Relaxed point defects in Er6NiI10 (P-1)

Each is one defect in a periodic cell, named by the atoms that it adds and removes. Nearby atoms may have rearranged, and its site needn't be the most stable one. Unless it was free, the lattice is the bulk crystal's, which may come from another functional.

One Er vacancy (Er17I30Ni3, charge -3), relaxed in r2SCAN+rVV10:
50
Lattice="-3.9275 -5.8785 -8.7512 -8.6437 -3.1824 8.7926 -9.9049 9.1091 -0.0052" pbc="T T T"
Er -14.823 2.121 -6.586
I -10.178 -2.568 -6.38
I -6.612 -4.578 -5.642
I -12.521 2.538 -4.711
I -8.739 0.662 -4.098
I -16.217 0.791 -4.114
I -12.236 -1.29 -3.065
I -4.82 -1.256 -3.107
I -8.763 -3.281 -2.423
I -11.183 5.812 -2.417
Er -6.5 1.104 -2.091
I -12.603 -5.092 -1.588
I -7.533 4.013 -1.632
I -15.027 4.091 -1.578
Er -16.916 -0.445 -1.465
Er -9.643 -0.59 -1.416
Er -2.086 -0.603 -1.392
I -11.248 1.993 -0.836
I -3.75 2.024 -0.835
I -18.755 2.079 -0.808
Er -6.493 -2.335 -0.721
Er -13.96 -2.14 -0.75
Er -8.91 6.831 -0.719
Ni -7.505 -0.01 0.001
Ni -9.916 9.101 0.009
Ni -15.03 -0.031 0.171
Er -15.902 2.297 0.693
Er -8.571 2.257 0.698
Er -13.569 -6.779 0.771
I -18.713 -1.95 0.784
I -11.219 -2.04 0.897
I -3.752 -1.993 0.859
Er -12.913 0.616 1.404
Er -5.436 0.603 1.413
Er -20.373 0.617 1.478
I -14.927 -3.977 1.613
I -9.886 5.098 1.617
I -7.482 -3.981 1.679
Er -16.005 -1.075 2.131
Er -8.513 -1.103 2.091
I -11.304 -5.77 2.463
I -13.69 3.33 2.475
I -17.655 1.348 3.123
I -10.149 1.276 3.153
I -6.261 -0.654 4.117
I -13.724 -0.653 4.163
I -9.912 -2.499 4.707
I -15.892 4.659 5.675
I -12.338 2.624 6.364
Er -7.634 -2.086 6.72

One Er vacancy (Er17I30Ni3, charge -2, atomic moments summing to 0.6 μB), relaxed in r2SCAN+rVV10:
50
Lattice="-3.9275 -5.8785 -8.7512 -8.6437 -3.1824 8.7926 -9.9049 9.1091 -0.0052" pbc="T T T"
Ni -13.835 3.219 -8.743
Er -14.813 2.123 -6.587
I -10.187 -2.572 -6.364
I -6.613 -4.572 -5.65
I -12.504 2.532 -4.722
I -8.744 0.662 -4.099
I -16.188 0.795 -4.079
I -4.816 -1.259 -3.101
I -12.289 -1.245 -3.026
I -8.774 -3.279 -2.409
I -11.183 5.809 -2.42
Er -6.506 1.098 -2.085
I -12.61 -5.088 -1.588
I -7.544 4.003 -1.633
I -15.041 4.069 -1.576
Er -16.968 -0.463 -1.505
Er -9.644 -0.591 -1.414
Er -2.084 -0.607 -1.393
Er -13.957 -2.206 -0.75
I -11.271 1.991 -0.817
I -3.75 2.024 -0.84
I -18.741 2.081 -0.816
Er -6.491 -2.331 -0.722
Er -8.912 6.82 -0.722
Ni -7.51 -0.01 0.002
Ni -15.032 -0.028 0.162
Er -15.925 2.349 0.706
Er -8.562 2.267 0.701
Er -13.562 -6.787 0.77
I -18.682 -1.956 0.772
I -11.24 -2.034 0.904
I -3.75 -1.99 0.866
Er -12.879 0.629 1.438
Er -5.437 0.604 1.416
Er -20.371 0.621 1.472
I -14.936 -3.969 1.612
I -9.879 5.102 1.621
I -7.474 -3.975 1.688
Er -15.991 -1.079 2.099
Er -8.516 -1.098 2.099
I -11.294 -5.768 2.452
I -13.687 3.333 2.464
I -17.621 1.334 3.106
I -10.149 1.284 3.156
I -6.261 -0.651 4.12
I -13.748 -0.643 4.136
I -9.903 -2.512 4.704
I -15.882 4.653 5.679
I -12.328 2.628 6.345
Er -7.634 -2.088 6.715

One Ni vacancy (Er18I30Ni2, charge +2), relaxed in r2SCAN+rVV10:
50
Lattice="-3.9275 -5.8785 -8.7512 -8.6437 -3.1824 8.7926 -9.9049 9.1091 -0.0052" pbc="T T T"
I -10.106 -2.596 -6.339
Er -15.003 1.943 -6.315
I -6.493 -4.589 -5.801
I -12.63 2.576 -4.559
I -8.789 0.689 -4.117
I -16.364 0.698 -3.967
I -4.949 -1.321 -3.267
I -12.35 -1.289 -3.076
I -8.79 -3.304 -2.45
I -10.995 5.919 -2.339
Er -6.507 1.15 -2.142
Er -13.98 1.118 -2.009
Er -2.403 -0.704 -1.737
I -15 4.026 -1.601
I -7.45 3.989 -1.591
I -12.635 -5.228 -1.527
Er -9.601 -0.593 -1.452
Er -17.113 -0.582 -1.288
I -3.594 1.982 -0.911
Er -6.522 -2.308 -0.775
I -11.226 2.058 -0.812
Er -14.026 -2.27 -0.682
I -18.732 2.072 -0.728
Er -9.175 7.543 -0.478
Ni -7.477 0.016 -0.047
Ni -14.995 0.036 0.071
Er -13.298 -7.496 0.502
Er -8.446 2.323 0.707
I -11.246 -2.007 0.836
I -3.741 -2.024 0.751
Er -15.953 2.358 0.799
I -18.88 -1.934 0.935
Er -5.358 0.63 1.316
Er -12.871 0.644 1.474
I -7.472 -3.975 1.625
I -15.019 -3.937 1.617
I -9.839 5.28 1.556
Er -20.068 0.755 1.761
Er -8.493 -1.069 2.033
Er -15.965 -1.098 2.164
I -11.481 -5.869 2.361
I -13.685 3.353 2.475
I -10.122 1.339 3.096
I -17.522 1.369 3.296
I -6.113 -0.652 3.995
I -13.684 -0.631 4.14
I -9.846 -2.525 4.581
I -15.976 4.644 5.828
Er -7.475 -1.895 6.342
I -12.364 2.643 6.366

One Ni vacancy (Er18I30Ni2, charge +4), loosely relaxed in r2SCAN+rVV10:
50
Lattice="-3.9275 -5.8785 -8.7512 -8.6437 -3.1824 8.7926 -9.9049 9.1091 -0.0052" pbc="T T T"
Er -14.902 2.051 -6.585
I -10.094 -2.566 -6.349
I -6.492 -4.629 -5.714
I -12.615 2.569 -4.702
I -16.227 0.744 -4.104
I -8.752 0.692 -4.119
I -4.982 -1.307 -3.249
I -12.308 -1.25 -3.122
I -8.786 -3.282 -2.451
I -11.15 5.817 -2.433
Er -13.954 1.136 -2.054
Er -6.519 1.157 -2.103
Er -2.48 -0.748 -1.751
I -12.591 -5.153 -1.6
I -15.018 4.018 -1.628
I -7.554 4.076 -1.568
Er -9.615 -0.585 -1.451
Er -17.071 -0.567 -1.396
I -3.661 1.969 -0.876
Er -13.986 -2.253 -0.762
Er -6.547 -2.306 -0.753
I -18.771 2.061 -0.752
I -11.221 2.06 -0.825
Er -8.901 6.75 -0.73
Ni -14.984 0.027 0.028
Ni -7.491 0.025 -0.003
Er -13.58 -6.677 0.76
I -3.702 -2.01 0.777
Er -8.486 2.304 0.789
Er -15.926 2.36 0.778
I -11.254 -2.012 0.851
I -18.806 -1.928 0.897
Er -5.403 0.618 1.419
Er -12.859 0.636 1.477
I -14.919 -4.026 1.598
I -9.881 5.202 1.624
I -7.457 -3.968 1.654
Er -19.983 0.783 1.77
Er -15.96 -1.099 2.127
Er -8.519 -1.085 2.081
I -11.319 -5.779 2.457
I -13.685 3.335 2.476
I -10.168 1.301 3.149
I -17.492 1.361 3.273
I -6.245 -0.694 4.13
I -13.726 -0.64 4.144
I -9.858 -2.52 4.723
I -15.979 4.677 5.737
I -12.375 2.614 6.379
Er -7.567 -2.005 6.606

One Ni vacancy (Er18I30Ni2, charge -2, atomic moments summing to 3.1 μB), relaxed in r2SCAN+rVV10:
50
Lattice="-3.9275 -5.8785 -8.7512 -8.6437 -3.1824 8.7926 -9.9049 9.1091 -0.0052" pbc="T T T"
Er -14.825 2.194 -6.79
I -10.129 -2.57 -6.299
I -6.558 -4.585 -5.615
I -12.605 2.558 -4.687
I -16.239 0.72 -4.108
I -8.716 0.694 -4.082
I -12.29 -1.259 -3.09
I -4.776 -1.251 -3.126
I -8.736 -3.268 -2.392
I -11.17 5.872 -2.379
Er -13.993 1.132 -2.104
Er -6.431 1.131 -2.048
I -12.598 -5.101 -1.582
I -14.984 4.033 -1.598
I -7.546 4.018 -1.616
Er -17.129 -0.556 -1.422
Er -9.531 -0.567 -1.39
Er -2.104 -0.545 -1.372
I -11.23 2.041 -0.83
I -18.729 2.064 -0.832
I -3.733 2.069 -0.817
Er -14.004 -2.269 -0.724
Er -6.434 -2.23 -0.712
Er -8.936 6.999 -0.689
Ni -15.009 0.017 -0.014
Ni -7.466 0.035 0.042
Er -13.537 -6.949 0.714
Er -16.039 2.285 0.737
I -18.739 -2.016 0.844
Er -8.469 2.321 0.751
I -11.243 -1.991 0.853
I -3.744 -2.015 0.859
Er -20.372 0.594 1.398
Er -12.941 0.617 1.413
Er -5.345 0.606 1.445
I -14.925 -3.969 1.639
I -7.491 -3.982 1.618
I -9.873 5.151 1.607
Er -16.041 -1.084 2.075
Er -8.481 -1.083 2.129
I -11.299 -5.821 2.4
I -13.737 3.317 2.417
I -17.697 1.299 3.15
I -10.182 1.307 3.115
I -6.236 -0.668 4.133
I -13.757 -0.643 4.107
I -9.869 -2.509 4.712
I -15.916 4.635 5.635
I -12.344 2.622 6.326
Er -7.648 -2.145 6.813

One Ni vacancy (Er18I30Ni2, charge -4, atomic moments summing to 1.7 μB), relaxed in r2SCAN+rVV10:
50
Lattice="-3.9275 -5.8785 -8.7512 -8.6437 -3.1824 8.7926 -9.9049 9.1091 -0.0052" pbc="T T T"
Er -14.805 2.154 -6.756
I -10.125 -2.581 -6.3
I -6.571 -4.591 -5.647
I -12.591 2.551 -4.624
I -16.22 0.7 -4.118
I -8.723 0.688 -4.084
I -12.311 -1.268 -3.109
I -4.801 -1.247 -3.144
I -8.733 -3.267 -2.394
I -11.149 5.844 -2.392
Er -13.985 1.134 -2.085
Er -6.439 1.134 -2.052
I -12.606 -5.064 -1.565
I -14.993 4.045 -1.588
I -7.511 4.015 -1.601
Er -9.555 -0.571 -1.386
Er -2.087 -0.56 -1.406
Er -17.113 -0.533 -1.417
I -11.223 2.041 -0.816
I -3.734 2.041 -0.813
I -18.715 2.057 -0.835
Er -14.006 -2.247 -0.714
Er -6.425 -2.233 -0.708
Er -8.989 7.101 -0.642
Ni -15.001 0.026 0.009
Ni -7.471 0.024 0.014
Er -13.484 -7.049 0.668
Er -16.047 2.283 0.733
Er -8.465 2.297 0.739
I -18.74 -1.991 0.84
I -11.248 -1.994 0.84
I -3.757 -2.007 0.861
Er -20.386 0.61 1.43
Er -12.918 0.62 1.41
Er -5.361 0.583 1.44
I -14.961 -3.964 1.627
I -7.479 -3.994 1.611
I -9.867 5.114 1.594
Er -16.035 -1.083 2.076
Er -8.489 -1.085 2.107
I -11.322 -5.795 2.419
I -13.739 3.318 2.418
I -10.16 1.319 3.134
I -17.675 1.298 3.17
I -6.254 -0.652 4.137
I -13.753 -0.634 4.108
I -9.884 -2.5 4.649
I -15.903 4.639 5.672
I -12.346 2.63 6.327
Er -7.668 -2.104 6.781

One Ni vacancy (Er18I30Ni2, charge +1, atomic moments summing to 0.6 μB), relaxed in r2SCAN+rVV10:
50
Lattice="-3.9275 -5.8785 -8.7512 -8.6437 -3.1824 8.7926 -9.9049 9.1091 -0.0052" pbc="T T T"
Er -14.973 1.972 -6.369
I -10.109 -2.594 -6.341
I -6.503 -4.59 -5.799
I -12.611 2.574 -4.547
I -8.79 0.69 -4.113
I -16.353 0.704 -3.993
I -4.924 -1.309 -3.25
I -12.345 -1.287 -3.075
I -8.783 -3.3 -2.449
I -10.993 5.908 -2.336
Er -6.499 1.145 -2.138
Er -13.989 1.119 -2.023
Er -2.35 -0.695 -1.687
I -14.994 4.025 -1.608
I -7.444 3.984 -1.603
I -12.641 -5.222 -1.521
Er -9.589 -0.591 -1.437
Er -17.103 -0.566 -1.301
I -3.6 1.981 -0.895
Er -6.507 -2.305 -0.766
I -18.713 2.093 -0.752
I -11.226 2.057 -0.813
Er -14.03 -2.255 -0.67
Er -9.185 7.571 -0.477
Ni -7.473 0.009 -0.046
Ni -15 0.042 0.071
Er -13.287 -7.525 0.501
Er -8.44 2.307 0.696
I -11.248 -2.007 0.84
I -3.761 -2.046 0.778
Er -15.967 2.356 0.791
I -18.871 -1.929 0.916
Er -5.369 0.616 1.323
Er -12.884 0.642 1.463
I -7.482 -3.975 1.633
I -15.026 -3.932 1.627
I -9.829 5.273 1.553
Er -20.122 0.744 1.713
Er -8.487 -1.069 2.047
Er -15.975 -1.096 2.163
I -11.481 -5.859 2.36
I -13.691 3.351 2.473
I -10.125 1.342 3.099
I -17.547 1.357 3.277
I -6.127 -0.652 4.013
I -13.687 -0.634 4.138
I -9.86 -2.527 4.572
I -15.971 4.64 5.821
Er -7.501 -1.922 6.392
I -12.358 2.644 6.366

One Ni vacancy (Er18I30Ni2, charge +3, atomic moments summing to 0.8 μB), relaxed in r2SCAN+rVV10:
50
Lattice="-3.9275 -5.8785 -8.7512 -8.6437 -3.1824 8.7926 -9.9049 9.1091 -0.0052" pbc="T T T"
Er -14.845 2.086 -6.665
I -10.104 -2.576 -6.337
I -6.535 -4.635 -5.647
I -12.606 2.563 -4.688
I -16.208 0.732 -4.111
I -8.736 0.686 -4.121
I -4.841 -1.268 -3.172
I -12.311 -1.257 -3.114
I -11.173 5.808 -2.464
I -8.775 -3.282 -2.436
Er -6.503 1.164 -2.094
Er -13.961 1.138 -2.049
Er -2.269 -0.69 -1.591
I -15.024 4.022 -1.623
I -7.553 4.086 -1.575
I -12.598 -5.225 -1.549
Er -17.076 -0.565 -1.4
Er -9.597 -0.58 -1.439
I -3.662 2.002 -0.87
Er -6.526 -2.29 -0.75
I -18.789 2.053 -0.767
I -11.225 2.054 -0.825
Er -13.987 -2.253 -0.746
Er -8.999 6.852 -0.743
Ni -14.987 0.028 0.027
Ni -7.489 0.025 -0.006
I -11.252 -2.012 0.842
I -3.695 -2.016 0.795
Er -8.477 2.317 0.768
Er -15.943 2.351 0.769
Er -13.626 -6.696 0.866
I -18.84 -1.922 0.889
Er -5.4 0.609 1.401
Er -12.866 0.631 1.468
I -14.942 -4.018 1.624
I -7.454 -3.98 1.64
I -9.872 5.177 1.616
Er -20.129 0.748 1.689
Er -15.981 -1.087 2.117
Er -8.517 -1.088 2.072
I -11.302 -5.743 2.438
I -13.693 3.33 2.452
I -10.156 1.303 3.141
I -17.589 1.356 3.228
I -6.232 -0.697 4.124
I -13.738 -0.637 4.137
I -9.901 -2.499 4.7
I -15.928 4.627 5.692
I -12.348 2.611 6.378
Er -7.561 -2.088 6.531

One Ni vacancy (Er18I30Ni2, charge -1, atomic moments summing to 0.7 μB), relaxed in r2SCAN+rVV10:
50
Lattice="-3.9275 -5.8785 -8.7512 -8.6437 -3.1824 8.7926 -9.9049 9.1091 -0.0052" pbc="T T T"
Er -14.875 2.015 -6.44
I -10.12 -2.593 -6.323
I -6.516 -4.598 -5.774
I -12.564 2.554 -4.528
I -8.775 0.686 -4.089
I -16.302 0.69 -4.021
I -4.898 -1.302 -3.225
I -12.33 -1.286 -3.066
I -8.757 -3.289 -2.431
I -11.047 5.875 -2.329
Er -6.459 1.131 -2.115
Er -13.992 1.123 -2.049
Er -2.25 -0.64 -1.629
I -14.977 4.032 -1.601
I -7.432 3.954 -1.62
I -12.645 -5.161 -1.512
Er -9.561 -0.592 -1.412
Er -17.111 -0.558 -1.332
I -3.653 1.998 -0.853
I -11.219 2.037 -0.811
I -18.71 2.082 -0.789
Er -14.031 -2.26 -0.67
Er -6.467 -2.282 -0.738
Er -9.217 7.632 -0.475
Ni -7.466 0.012 -0.024
Ni -15.007 0.039 0.05
Er -13.253 -7.583 0.497
Er -8.442 2.309 0.697
I -11.252 -1.987 0.836
I -3.764 -2.034 0.81
Er -16.006 2.332 0.762
I -18.819 -1.951 0.882
Er -12.912 0.642 1.439
Er -5.362 0.606 1.359
I -9.839 5.207 1.528
I -7.491 -3.98 1.624
I -15.036 -3.905 1.649
Er -20.224 0.689 1.653
Er -16.014 -1.081 2.14
Er -8.48 -1.074 2.074
I -11.428 -5.822 2.347
I -13.717 3.341 2.456
I -10.142 1.335 3.092
I -17.573 1.351 3.252
I -6.172 -0.638 4.047
I -13.7 -0.634 4.118
I -9.909 -2.499 4.555
I -15.955 4.651 5.791
I -12.353 2.642 6.35
Er -7.595 -1.964 6.463

One Ni vacancy (Er18I30Ni2, charge -3, atomic moments summing to 2.4 μB), relaxed in r2SCAN+rVV10:
50
Lattice="-3.9275 -5.8785 -8.7512 -8.6437 -3.1824 8.7926 -9.9049 9.1091 -0.0052" pbc="T T T"
Er -14.818 2.171 -6.772
I -10.135 -2.562 -6.289
I -6.57 -4.6 -5.643
I -12.611 2.565 -4.678
I -16.231 0.689 -4.104
I -8.723 0.695 -4.077
I -12.303 -1.247 -3.114
I -4.805 -1.244 -3.12
I -8.747 -3.266 -2.396
I -11.141 5.883 -2.357
Er -13.989 1.129 -2.111
Er -6.448 1.146 -2.051
I -12.62 -5.099 -1.568
I -14.992 4.039 -1.599
I -7.504 4.032 -1.623
Er -17.125 -0.566 -1.402
Er -9.564 -0.566 -1.384
Er -2.099 -0.546 -1.368
I -18.712 2.074 -0.851
I -11.232 2.042 -0.839
I -3.741 2.071 -0.813
Er -14.006 -2.254 -0.724
Er -6.455 -2.234 -0.707
Er -8.92 7.05 -0.68
Ni -14.996 0.026 -0.002
Ni -7.481 0.018 0.02
Er -13.53 -6.976 0.698
Er -16.026 2.274 0.735
Er -8.469 2.302 0.738
I -18.727 -2.028 0.847
I -11.246 -1.993 0.862
I -3.759 -2.014 0.879
Er -20.359 0.594 1.387
Er -12.917 0.615 1.408
Er -5.372 0.618 1.431
I -14.959 -3.978 1.642
I -7.48 -3.989 1.625
I -9.854 5.149 1.586
Er -16.027 -1.092 2.075
Er -8.493 -1.08 2.136
I -11.336 -5.837 2.406
I -13.725 3.316 2.414
I -17.675 1.295 3.148
I -10.167 1.302 3.135
I -13.752 -0.641 4.105
I -6.243 -0.641 4.123
I -9.863 -2.507 4.711
I -15.897 4.642 5.644
I -12.342 2.615 6.318
Er -7.639 -2.137 6.815

One I vacancy (Er18I29Ni3, charge -1), relaxed in r2SCAN+rVV10:
50
Lattice="-3.9275 -5.8785 -8.7512 -8.6437 -3.1824 8.7926 -9.9049 9.1091 -0.0052" pbc="T T T"
Er -14.852 2.137 -6.676
I -10.157 -2.59 -6.349
I -6.635 -4.612 -5.648
I -12.593 2.593 -4.674
I -16.206 0.711 -4.075
I -8.769 0.675 -4.107
I -12.33 -1.228 -3.179
I -4.865 -1.283 -3.096
I -11.165 5.865 -2.474
I -8.882 -3.272 -2.382
Er -13.924 1.146 -2.051
Er -6.556 1.097 -2.087
I -12.53 -5.061 -1.556
I -15.046 4.035 -1.619
I -7.511 4.026 -1.619
Er -16.962 -0.597 -1.368
Er -2.106 -0.578 -1.423
Er -9.788 -0.593 -1.309
I -11.227 2.196 -0.892
I -18.678 2.023 -0.822
I -3.78 2.014 -0.811
Er -8.901 6.832 -0.753
Er -6.599 -2.284 -0.735
Er -13.737 -2.199 -0.614
Ni -14.896 0.029 0.048
Ni -7.579 0.003 -0.007
Er -8.532 2.296 0.729
Er -13.563 -6.77 0.768
I -3.781 -2.024 0.833
Er -15.891 2.302 0.779
I -18.707 -1.979 0.868
Er -12.694 0.52 1.398
Er -20.374 0.647 1.43
Er -5.505 0.553 1.427
I -9.861 5.145 1.615
I -14.873 -3.96 1.669
I -7.463 -3.988 1.659
Er -8.763 -1.128 1.976
Er -15.919 -1.079 2.134
I -11.266 -5.752 2.424
I -13.604 3.282 2.413
I -17.623 1.305 3.13
I -10.13 1.349 3.18
I -6.387 -0.683 4.077
I -13.695 -0.633 4.15
I -9.958 -2.489 4.685
I -15.831 4.642 5.676
I -12.176 2.618 6.427
Er -7.633 -2.084 6.671
Ni -8.644 -3.179 8.778

One interstitial Er atom (Er19I30Ni3, charge +3), relaxed in r2SCAN+rVV10:
52
Lattice="-3.9275 -5.8785 -8.7512 -8.6437 -3.1824 8.7926 -9.9049 9.1091 -0.0052" pbc="T T T"
Er -14.688 2.011 -6.694
I -10.031 -2.522 -6.332
I -6.551 -4.684 -5.59
Er -7.554 -1.998 -4.788
I -12.508 2.581 -4.652
I -16.166 0.682 -4.15
I -8.743 0.695 -4.132
I -4.98 -1.361 -3.259
I -12.217 -1.204 -3.141
I -8.799 -3.333 -2.432
I -11.131 5.789 -2.433
Er -13.931 1.185 -2.123
Er -6.443 1.154 -2.048
I -12.556 -5.07 -1.608
I -7.439 3.98 -1.612
I -15.005 4.07 -1.633
Er -17.027 -0.556 -1.465
Er -1.965 -0.637 -1.422
Er -9.61 -0.556 -1.324
Er -13.914 -2.194 -0.828
I -3.687 1.957 -0.845
I -18.665 2.069 -0.838
I -11.184 2.084 -0.847
Er -8.812 6.786 -0.789
Er -6.475 -2.302 -0.633
Ni -22.387 0.01 0.023
Ni -7.474 0 0.024
Ni -14.922 0.061 -0.026
Er -13.449 -6.818 0.726
Er -8.515 2.276 0.724
Er -15.925 2.355 0.742
I -18.653 -1.984 0.845
I -3.696 -2.042 0.806
I -11.227 -2.03 0.867
Er -5.367 0.526 1.403
Er -12.843 0.65 1.443
Er -20.286 0.641 1.456
I -14.924 -4.008 1.589
I -7.49 -3.99 1.644
I -9.747 5.062 1.62
Er -15.954 -0.98 2.053
Er -8.505 -1.106 2.17
I -13.659 3.331 2.428
I -11.276 -5.795 2.486
I -17.601 1.339 3.148
I -10.115 1.305 3.144
I -13.706 -0.709 4.105
I -6.206 -0.627 4.107
I -9.874 -2.52 4.696
I -15.81 4.639 5.625
I -12.29 2.593 6.378
Er -7.551 -2.099 6.673

One interstitial Er atom (Er19I30Ni3, charge +2, atomic moments summing to 0.6 μB), relaxed in r2SCAN+rVV10:
52
Lattice="-3.9275 -5.8785 -8.7512 -8.6437 -3.1824 8.7926 -9.9049 9.1091 -0.0052" pbc="T T T"
Er -14.724 2.036 -6.696
I -9.991 -2.538 -6.294
I -6.555 -4.615 -5.582
I -12.532 2.596 -4.658
Er -7.554 -1.88 -4.537
I -8.84 0.815 -4.158
I -16.168 0.69 -4.142
I -4.826 -1.373 -3.254
I -12.23 -1.221 -3.132
I -8.872 -3.433 -2.38
I -11.124 5.784 -2.441
Er -6.471 1.069 -2.092
Er -13.919 1.173 -2.114
I -12.58 -5.08 -1.602
I -7.43 3.972 -1.613
I -14.997 4.061 -1.643
Er -17.02 -0.562 -1.459
Er -9.546 -0.571 -1.379
Er -1.992 -0.635 -1.427
I -3.694 1.966 -0.858
Er -13.919 -2.208 -0.791
I -18.663 2.048 -0.84
I -11.173 2.067 -0.842
Er -8.822 6.783 -0.791
Er -6.498 -2.268 -0.718
Ni -7.465 0.009 0.038
Ni -14.924 0.054 -0.023
Er -13.475 -6.823 0.731
Er -8.474 2.281 0.721
Er -15.915 2.355 0.733
I -18.661 -1.988 0.832
I -11.215 -2.024 0.848
I -3.703 -2.047 0.811
Er -5.357 0.537 1.39
Er -20.305 0.629 1.437
Er -12.837 0.638 1.43
I -7.442 -3.981 1.621
I -9.758 5.076 1.62
I -14.947 -4.006 1.661
Er -8.491 -1.113 2.136
Er -15.958 -0.994 2.056
I -11.252 -5.789 2.442
I -13.653 3.321 2.437
I -10.112 1.295 3.131
I -17.611 1.355 3.12
I -13.711 -0.704 4.103
I -6.202 -0.654 4.095
I -9.864 -2.526 4.682
I -15.812 4.632 5.619
I -12.282 2.594 6.371
Er -7.562 -2.107 6.668
Ni -18.477 5.887 8.767

One interstitial Ni atom (Er18I30Ni4, charge +2, atomic moments summing to 1.6 μB), loosely relaxed in r2SCAN+rVV10:
52
Lattice="-3.9275 -5.8785 -8.7512 -8.6437 -3.1824 8.7926 -9.9049 9.1091 -0.0052" pbc="T T T"
Er -14.801 2.079 -6.663
I -10.124 -2.559 -6.307
I -6.53 -4.622 -5.669
Ni -11.467 4.763 -4.891
I -12.576 2.532 -4.611
I -16.2 0.698 -4.059
I -8.747 0.706 -4.099
I -4.829 -1.275 -3.117
I -12.34 -1.231 -3.061
I -11.224 5.79 -2.473
I -8.78 -3.281 -2.421
Er -6.475 1.13 -2.106
Er -13.987 1.146 -2.002
I -12.581 -5.058 -1.577
I -15.033 4.032 -1.612
I -7.551 4.007 -1.622
Er -2.146 -0.592 -1.483
Er -17.11 -0.573 -1.417
Er -9.581 -0.595 -1.424
I -11.226 2.034 -0.804
I -3.716 2.034 -0.822
I -18.74 2.07 -0.837
Er -13.987 -2.301 -0.69
Er -6.517 -2.285 -0.738
Er -8.937 6.749 -0.743
Ni -7.487 0.017 0.011
Ni -0.022 -0.019 -0.033
Ni -15.001 0.032 0.06
Er -13.53 -6.73 0.766
I -3.729 -2.006 0.836
Er -8.464 2.306 0.778
Er -15.986 2.392 0.766
I -18.747 -2.006 0.867
I -11.246 -1.988 0.865
Er -20.315 0.635 1.452
Er -12.859 0.645 1.5
Er -5.403 0.628 1.451
I -9.871 5.103 1.617
I -14.931 -3.974 1.681
I -7.462 -3.966 1.661
Er -15.999 -1.105 2.119
Er -8.509 -1.084 2.129
I -11.238 -5.72 2.469
I -13.709 3.335 2.46
I -17.628 1.318 3.162
I -10.153 1.311 3.151
I -6.232 -0.662 4.125
I -13.751 -0.633 4.124
I -9.915 -2.506 4.685
I -15.935 4.653 5.702
I -12.337 2.613 6.374
Er -7.674 -2.04 6.662

One interstitial Ni atom (Er18I30Ni4, charge -2), loosely relaxed in r2SCAN+rVV10:
52
Lattice="-3.9275 -5.8785 -8.7512 -8.6437 -3.1824 8.7926 -9.9049 9.1091 -0.0052" pbc="T T T"
Er -14.81 2.142 -6.673
I -10.144 -2.593 -6.302
I -6.608 -4.601 -5.626
I -12.573 2.556 -4.632
I -16.223 0.721 -4.126
I -8.758 0.695 -4.081
I -4.815 -1.271 -3.119
I -12.316 -1.247 -3.083
I -8.758 -3.258 -2.417
I -11.219 5.815 -2.388
Er -14.003 1.145 -2.075
Er -6.464 1.114 -2.08
I -12.631 -5.063 -1.603
I -7.539 3.987 -1.638
I -15.012 4.05 -1.62
Er -17.132 -0.584 -1.48
Er -9.573 -0.572 -1.395
Er -2.087 -0.581 -1.414
I -18.812 2.168 -0.892
I -11.237 2.034 -0.815
I -3.737 2.032 -0.817
Er -14.027 -2.257 -0.702
Er -6.486 -2.263 -0.717
Er -8.902 6.832 -0.739
Ni -14.991 0.029 0.003
Ni -7.489 0.023 0.012
Er -8.481 2.31 0.733
Er -13.531 -6.793 0.788
I -11.251 -1.995 0.843
I -3.751 -2.017 0.843
Ni -17.632 0.355 0.787
Er -15.999 2.351 0.773
I -18.832 -2.106 0.885
Er -12.936 0.618 1.443
Er -5.393 0.596 1.422
Er -20.306 0.633 1.459
I -7.484 -3.974 1.636
I -9.888 5.091 1.614
I -14.924 -3.987 1.673
Er -16.018 -1.091 2.14
Er -8.512 -1.077 2.095
I -11.26 -5.757 2.45
I -13.669 3.327 2.453
I -10.155 1.305 3.12
I -17.645 1.384 3.327
I -6.238 -0.686 4.088
I -13.702 -0.657 4.152
I -9.889 -2.503 4.673
I -15.888 4.63 5.625
I -12.336 2.559 6.369
Er -7.621 -2.078 6.709
Ni -8.653 -3.19 8.77

One interstitial Ni atom (Er18I30Ni4, charge +1, atomic moments summing to 0.8 μB), loosely relaxed in r2SCAN+rVV10:
52
Lattice="-3.9275 -5.8785 -8.7512 -8.6437 -3.1824 8.7926 -9.9049 9.1091 -0.0052" pbc="T T T"
Er -14.823 2.082 -6.625
I -10.125 -2.562 -6.319
I -6.552 -4.614 -5.653
Ni -11.478 4.78 -4.908
I -12.553 2.527 -4.616
I -16.225 0.698 -4.077
I -8.756 0.687 -4.096
I -4.828 -1.268 -3.111
I -12.318 -1.244 -3.077
I -11.225 5.79 -2.484
I -8.778 -3.266 -2.411
Er -6.486 1.129 -2.082
Er -13.98 1.132 -2.026
I -12.595 -5.061 -1.566
I -15.016 4.028 -1.607
I -7.559 4.022 -1.628
Er -2.131 -0.612 -1.459
Er -17.068 -0.569 -1.391
Er -9.591 -0.57 -1.403
I -3.7 2.024 -0.824
I -18.728 2.066 -0.834
I -11.238 2.052 -0.795
Er -8.95 6.792 -0.756
Er -14.004 -2.254 -0.696
Er -6.5 -2.292 -0.723
Ni -7.482 0.009 0.003
Ni -0.019 -0.019 -0.032
Ni -14.998 0.039 0.058
Er -13.523 -6.774 0.78
I -3.725 -2.021 0.842
Er -8.472 2.295 0.757
Er -15.983 2.35 0.776
I -18.769 -1.997 0.863
I -11.251 -1.988 0.868
Er -20.326 0.647 1.439
Er -5.402 0.609 1.434
Er -12.896 0.631 1.484
I -9.87 5.109 1.617
I -14.922 -3.985 1.669
I -7.468 -3.978 1.665
Er -15.995 -1.094 2.131
Er -8.5 -1.07 2.097
I -11.254 -5.711 2.463
I -13.707 3.336 2.462
I -10.167 1.303 3.141
I -17.635 1.323 3.189
I -6.231 -0.657 4.121
I -13.738 -0.635 4.155
I -9.907 -2.501 4.676
I -15.904 4.656 5.698
I -12.343 2.606 6.37
Er -7.646 -2.034 6.636
